Relaxed surfaces of La2NiCuO5 (P2/c)

Miller indices refer to the conventional cell with roughly a = 5.5 Å, b = 8.0 Å, c = 7.7 Å, beta = 134.6°. A slab's termination, or an adsorbate's site, needn't be the most stable one. Unless it was free, the lattice is the bulk crystal's, which may come from another functional.

A (12-2) slab (8 Cu, 16 La, 8 Ni and 40 O atoms), relaxed in r2SCAN+U with the first 30 atoms held:
72
Lattice="7.8841 0 0 0.1815 10.9121 0 0 0 26.4914" pbc="T T F"
O 1.971 8.245 11.598
O 1.88 2.915 11.718
La 1.91 5.679 11.742
La 5.883 5.668 11.753
Ni 3.851 3.087 11.883
Ni 7.793 3.087 11.883
Cu 3.942 8.543 11.883
Cu 7.884 8.543 11.883
La 1.819 0.506 12.013
La 5.793 0.496 12.024
O 5.822 3.259 12.048
O 5.913 8.842 12.169
O 0.326 9.983 13.035
O 3.806 1.641 13.11
O 0.236 4.721 13.221
O 3.616 9.757 13.271
O 7.748 1.925 13.382
O 3.525 4.495 13.457
O 5.822 5.637 14.323
O 5.732 0.307 14.444
La 1.85 3.06 14.478
La 5.761 3.071 14.467
Ni 3.761 0.479 14.608
Ni 7.703 0.479 14.608
Cu 3.851 5.935 14.608
Cu 7.793 5.935 14.608
La 1.941 8.8 14.75
La 5.852 8.81 14.739
O 1.79 0.651 14.773
O 1.88 6.234 14.894
O 3.853 3.709 8.122
O 7.932 7.843 8.257
O 3.974 9.3 8.336
Ni 3.924 5.566 9.023
O 5.879 5.655 9.008
O 1.986 5.828 9.233
Ni 7.87 5.978 9.15
La 2.067 8.313 9.156
La 5.901 8.262 9.154
La 2.092 3.061 9.327
La 5.715 3.181 9.332
Cu 4.075 10.899 9.281
Cu 7.766 0.068 9.473
O 6.116 10.665 9.522
O 1.764 0.054 9.552
O 7.856 4.207 10.136
O 4.012 1.6 10.286
O 3.897 4.515 10.636
O 4.201 7.203 10.597
O 7.585 1.503 10.662
O 7.651 6.942 10.936
O 4.085 7.536 15.556
O 3.969 2.064 15.829
O 7.535 7.276 15.894
O 7.838 9.963 15.856
O 7.542 1.966 16.206
O 3.879 10.272 16.356
O 1.906 3.513 16.939
Cu 3.788 3.498 17.019
O 5.619 3.814 16.97
La 5.839 0.386 17.16
La 1.578 0.505 17.164
Cu 7.661 3.58 17.211
La 1.784 6.166 17.335
La 5.835 6.216 17.337
Ni 3.866 8.501 17.341
O 1.865 8.651 17.258
O 5.856 8.824 17.484
Ni 7.811 8.913 17.469
O 7.761 5.179 18.156
O 3.804 6.635 18.235
O 7.883 10.769 18.37
